Relaxed surfaces of Fe4Pd4B (I4/mmm)

Miller indices refer to the conventional cell with roughly a = 5.6 Å, c = 7.6 Å. A slab's termination, or an adsorbate's site, needn't be the most stable one. Unless it was free, the lattice is the bulk crystal's, which may come from another functional.

A (101) slab (3 B, 12 Fe and 12 Pd atoms, net moment 38.8 μB), relaxed in r2SCAN:
27
Lattice="5.5432 0 0 2.8133 4.7762 0 0 0 25.6472" pbc="T T F"
Pd 6.063 1.918 7.061
Pd 4.73 4.25 7.061
Fe 3.429 1.96 7.231
Fe 7.517 4.297 7.28
B 1.955 1.117 8.273
Fe 0.405 0.231 9.244
Fe 4.705 2.689 9.186
Pd 3.323 0.297 9.623
Pd 1.943 2.712 9.623
Pd 5.448 1.517 11.48
Pd 4.072 3.924 11.48
Fe 2.632 1.505 11.865
Fe 6.988 3.994 11.878
B 5.46 3.12 12.824
Fe 3.931 2.247 13.769
Fe 8.287 4.736 13.782
Pd 6.847 2.317 14.167
Pd 5.472 4.724 14.167
Pd 4.783 1.167 16.024
Pd 3.433 3.529 16.024
Fe 2.158 1.233 16.403
Fe 6.215 3.552 16.461
B 0.608 0.348 17.374
Fe 3.402 1.944 18.367
Fe 7.49 4.281 18.416
Pd 6.19 1.991 18.586
Pd 4.857 4.323 18.586

A (103) slab (5 B, 20 Fe and 20 Pd atoms, net moment 65.2 μB), relaxed in r2SCAN:
45
Lattice="5.5012 0 0 2.7506 9.1481 0 0 0 25.0095" pbc="T T F"
B 2.602 4.279 7.505
Pd 6.605 5.705 7.455
Fe 5.618 0.783 7.583
Fe 3.03 0.936 7.74
Pd 3.924 5.759 7.671
Fe 4.617 8.072 7.739
Pd 1.323 2.951 8.267
Pd 4.12 3.112 8.4
Fe 7.576 7.828 8.379
B 5.678 8.293 9.418
Fe 2.484 5.038 9.72
Fe 5.515 5.142 9.671
Pd 1.411 0.672 9.808
Pd 4.234 0.777 10.018
Pd 4.066 7.158 10.423
Fe 5.68 2.877 10.579
Fe 2.698 2.794 10.7
Pd 6.864 7.216 10.827
Pd 4.07 4.779 11.914
Fe 5.401 9.086 11.995
Fe 2.939 9.088 12.056
Pd 6.898 4.845 12.162
B 5.501 3.409 12.505
Pd 4.104 1.973 12.848
Fe 2.851 6.881 13.014
Fe 5.313 6.879 12.953
Pd 1.431 2.04 13.095
Pd 6.889 8.751 14.183
Fe 2.803 4.025 14.31
Fe 5.323 3.942 14.43
Pd 4.186 8.809 14.586
Pd 6.768 6.042 14.992
Pd 4.091 6.147 15.201
Fe 5.488 1.677 15.338
Fe 3.017 1.781 15.289
B 2.574 7.674 15.591
Pd 1.381 3.706 16.609
Fe 6.178 8.139 16.631
Pd 4.178 3.868 16.742
Pd 1.577 1.06 17.338
Fe 2.472 5.883 17.269
Fe 3.635 7.895 17.27
Fe 5.385 6.036 17.426
B 2.899 2.539 17.505
Pd 4.398 1.114 17.555
